Relaxed structures: Al2STe2

In Al2STe2, every S atom was replaced by O or Po. Each began in the structure of Al2STe2, and the atoms and the lattice relaxed within its symmetry.

Al2STe2 (Imm2), relaxed in HSE06 (VASP):
{"group": "Imm2", "cell": {"a": 4.142, "b": 12.028, "c": 5.957}, "sites": [["Al", "4d", 0, 0.15, 0.9978], ["S", "2a", 0, 0, 0.2072], ["Te", "4d", 0, 0.3409, 0.219]]}

Al2STe2 (Imm2), relaxed in SCAN (GPAW):
{"group": "Imm2", "cell": {"a": 4.137, "b": 12.047, "c": 5.878}, "sites": [["Al", "4d", 0, 0.1495, 0.9987], ["S", "2a", 0, 0, 0.2129], ["Te", "4d", 0, 0.342, 0.2152]]}

Al2STe2 (Imm2), relaxed in optB88-vdW (SIESTA):
{"group": "Imm2", "cell": {"a": 4.179, "b": 12.186, "c": 5.855}, "sites": [["Al", "4d", 0, 0.1489, 0.0002], ["S", "2a", 0, 0, 0.2256], ["Te", "4d", 0, 0.3455, 0.2074]]}

Al2OTe2 (Imm2), relaxed in HSE06 (VASP) (doubtful: two programs disagree under PBEsol):
{"group": "Imm2", "cell": {"a": 4.179, "b": 11.439, "c": 6.079}, "sites": [["Al", "4d", 0, 0.1402, 0.0164], ["O", "2a", 0, 0, 0.1077], ["Te", "4d", 0, 0.333, 0.2501]]}

Al2OTe2 (Imm2), relaxed in PBEsol (VASP) (doubtful: two programs disagree under PBEsol):
{"group": "Imm2", "cell": {"a": 4.146, "b": 11.512, "c": 5.769}, "sites": [["Al", "4d", 0, 0.138, 0.0214], ["O", "2a", 0, 0, 0.1311], ["Te", "4d", 0, 0.3401, 0.2334]]}

Al2OTe2 (Imm2), relaxed in r2SCAN (VASP) (doubtful: two programs disagree under PBEsol):
{"group": "Imm2", "cell": {"a": 4.179, "b": 11.5, "c": 5.988}, "sites": [["Al", "4d", 0, 0.1393, 0.9822], ["O", "2a", 0, 0, 0.8868], ["Te", "4d", 0, 0.3345, 0.754]]}

Al2OTe2 (Imm2), relaxed in SCAN (GPAW):
{"group": "Imm2", "cell": {"a": 4.169, "b": 11.525, "c": 5.869}, "sites": [["Al", "4d", 0, 0.1385, 0.0191], ["O", "2a", 0, 0, 0.1211], ["Te", "4d", 0, 0.3364, 0.2408]]}

Al2PoTe2 (Imm2), relaxed in PBEsol (VASP):
{"group": "Imm2", "cell": {"a": 4.169, "b": 12.688, "c": 6.063}, "sites": [["Al", "4d", 0, 0.162, 0.9844], ["Po", "2a", 0, 0, 0.259], ["Te", "4d", 0, 0.3431, 0.2065]]}

Al2PoTe2 (Imm2), relaxed in r2SCAN (VASP):
{"group": "Imm2", "cell": {"a": 4.21, "b": 12.876, "c": 6.187}, "sites": [["Al", "4d", 0, 0.1622, 0.9835], ["Po", "2a", 0, 0, 0.2442], ["Te", "4d", 0, 0.3372, 0.2148]]}

Al2PoTe2 (Imm2), relaxed in optB88-vdW (SIESTA):
{"group": "Imm2", "cell": {"a": 4.251, "b": 12.945, "c": 6.199}, "sites": [["Al", "4d", 0, 0.1625, 0.9846], ["Po", "2a", 0, 0, 0.2548], ["Te", "4d", 0, 0.3423, 0.2084]]}
